Relaxed point defects in CaBaSi (P4/nmm)

Each is one defect in a periodic cell, named by the atoms that it adds and removes. Nearby atoms may have rearranged, and its site needn't be the most stable one. Unless it was free, the lattice is the bulk crystal's, which may come from another functional.

One interstitial Ba atom (Ba39Ca38Si38, charge +2), relaxed in r2SCAN+rVV10:
115
Lattice="-10.0633 10.0633 -7.8916 0 -15.0949 -7.8916 -5.0316 -5.0316 15.7832" pbc="T T T"
Ba -8.868 -3.838 -10.73
Ba -9.427 1.265 -10.663
Si -6.267 -6.254 -9.623
Si -11.29 -6.243 -9.615
Ca -1.261 -13.865 -7.906
Ca -3.758 -11.309 -7.891
Ca -6.262 -8.771 -7.898
Ca -8.779 -6.264 -7.873
Ca -3.757 -6.275 -7.891
Ca -11.321 -3.75 -7.853
Ca -6.271 -3.754 -7.903
Ca -8.802 -1.235 -7.919
Ca -8.817 3.746 -7.913
Si -8.765 -8.77 -6.161
Si -3.754 -8.792 -6.153
Si -8.78 -3.736 -6.17
Si -3.753 -3.747 -6.175
Si -8.811 1.253 -6.189
Si -8.812 6.248 -6.195
Ba -1.298 -11.404 -5.043
Ba -6.269 -11.289 -5.041
Ba -11.308 -6.279 -4.984
Ba -6.283 -6.264 -5.02
Ba -11.304 -1.28 -4.986
Ba -6.297 -1.249 -5.023
Ba -11.32 3.789 -5.013
Ba -6.281 3.769 -5.029
Ba -13.866 -8.791 -2.865
Ba -8.774 -8.782 -2.86
Ba -8.797 -3.776 -2.853
Ba -8.779 1.279 -2.89
Ba -3.769 1.269 -2.876
Ba -8.784 6.299 -2.877
Ba -3.768 -13.83 -2.829
Ba -3.859 -8.809 -2.841
Ba -3.819 -3.748 -2.846
Si -11.321 -11.396 -1.756
Si -6.295 -11.342 -1.722
Si -1.33 -11.312 -1.688
Si -11.324 -6.296 -1.678
Si -6.342 -6.288 -1.692
Si -1.347 -6.305 -1.695
Si -6.311 -1.257 -1.705
Si -1.279 -1.285 -1.726
Si -11.317 -1.243 -1.681
Si -11.283 3.85 -1.74
Si -6.257 3.806 -1.735
Ca -11.326 -8.902 -0.123
Ca -11.293 1.353 -0.111
Ca -3.723 -16.328 0.038
Ca -6.271 -13.855 0.03
Ca -8.804 -11.37 -0.001
Ca -3.809 -11.329 0.042
Ca -6.328 -8.832 0.011
Ca -13.821 -6.296 0.039
Ca -3.83 -6.284 0.021
Ca -11.32 -3.77 0.038
Ca -6.314 -3.768 0.039
Ca -1.298 -3.793 0.011
Ca -3.789 -1.256 0.003
Ca -8.815 -1.244 0.025
Ca -6.28 1.289 -0.027
Ca -8.767 3.832 -0.017
Ca -11.273 6.34 0
Ca -1.35 -8.81 0.139
Ca -8.836 -6.291 0.055
Ca -13.805 -1.25 0.065
Si -8.811 -13.882 1.714
Si -13.843 -8.891 1.699
Si -8.833 -8.887 1.713
Si -3.805 -3.764 1.741
Si -13.802 1.333 1.708
Si -8.78 1.339 1.697
Si -3.77 1.264 1.728
Si -3.768 -13.829 1.766
Si -3.849 -8.805 1.767
Si -13.835 -3.784 1.802
Si -8.814 -3.758 1.801
Ba -11.347 -6.918 2.79
Ba -1.266 -1.278 2.846
Ba -11.279 -0.632 2.794
Ba -6.282 -16.322 2.901
Ba -11.313 -11.42 2.855
Ba -6.282 -11.351 2.89
Ba -6.242 -6.361 2.875
Ba -6.243 -1.165 2.857
Ba -11.303 3.881 2.862
Ba -11.327 -3.779 3.95
Ba -8.793 -13.845 5.035
Ba -3.755 -8.819 5.048
Ba -3.688 -3.742 5.038
Ba -13.903 1.288 5.034
Ba -8.722 1.326 5.043
Ba -3.768 -13.83 5.054
Ba -8.733 -8.843 5.054
Ba -8.188 -3.764 5.118
Si -11.307 -6.282 6.108
Si -11.327 -1.279 6.106
Si -6.262 -16.347 6.204
Si -6.251 -11.305 6.209
Si -6.214 -6.262 6.205
Si -6.21 -1.253 6.202
Ca -6.277 -13.829 7.926
Ca -6.249 -8.77 7.904
Ca -8.792 -6.261 7.878
Ca -3.722 -6.239 7.899
Ca -11.317 -3.775 7.871
Ca -8.797 -1.278 7.861
Ca -11.325 1.22 7.859
Ca -13.849 3.722 7.874
Ca -6.199 -3.752 8.024
Si -8.792 -3.769 9.6
Si -3.698 -3.741 9.649
Ba -6.352 -11.238 10.739
Ba -6.292 -6.289 10.758
